KRbZrCl4Br2 (I-4)

This crystal was modelled from Rb2ZrCl4Br2 (I4/m; itself a constructed crystal) by replacing 50% of the Rb by K in an ordered pattern.

Method
VASP relaxed the cell in HSE06, with PBE PAW potentials (Cl, K_sv, Br, Rb_sv, Zr_sv), a 450 eV cutoff, Gaussian smearing of 0.02 eV, 25% exact exchange screened at 0.2 1/Å, and energies, forces and stresses corrected to twice the k-points along each axis by r2SCAN's change. A copy was also relaxed with r2SCAN (VASP).

Computing times, on virtual CPUs of a shared Intel Xeon server
Method | k-points | One run
HSE06 (VASP) | 3×3×3 | not given
r2SCAN (VASP) | 5×5×5 | not given
MS2 (GPAW) | 5×5×5 | 12 min on 2 CPUs
mTASK (VASP) | 5×5×5 | not given
RS-DDH (VASP) | 3×3×3 | not given
One run is the wall time to compute the 9-atom cell from scratch, at fixed geometry with those k-points, plus any analysis of its bands, orbitals and charges, which differs between methods. One run of RS-DDH (VASP) leaves out the run for its permittivity. Semilocal runs correct the energies, forces and stresses of HSE06 (VASP) for a coarse k-mesh, and a single run's time leaves them out.

The formation energy's elemental references include the Br2 molecule.

Structure
The crystal is tetragonal (I-4). Its primitive cell in JSON:
{"lattice_angstrom": [[-3.6843, 3.6843, 5.4299], [3.6843, -3.6843, 5.4299], [3.6843, 3.6843, -5.4299]], "species": ["Cl", "Cl", "Cl", "Cl", "Br", "Br", "K", "Rb", "Zr"], "fractional": [[0.293, 0.1747, 0.4569], [0.7178, 0.8361, 0.5431], [0.1639, 0.707, 0.8817], [0.8253, 0.2822, 0.1183], [0.2438, 0.2438, 0.0], [0.7562, 0.7562, 0.0], [0.75, 0.25, 0.5], [0.25, 0.75, 0.5], [0.0, 0.0, 0.0]]}

Stability
At 0 K, the machine-learned potential MACE-MPA-0 finds a vibration that is very soft or unstable.

Properties
Property | Method and value
Band gap (eV) | HSE06 gives 4.61, r2SCAN gives 3.68
Formation energy (eV/atom) | HSE06 gives −2.011, r2SCAN gives −2.161
Volume per atom (Å³) | HSE06 gives 32.76, r2SCAN gives 30.89

In HSE06 the gap is nearly direct. The hybrid RS-DDH in the program VASP disagrees on the band gap, giving 6.00 eV.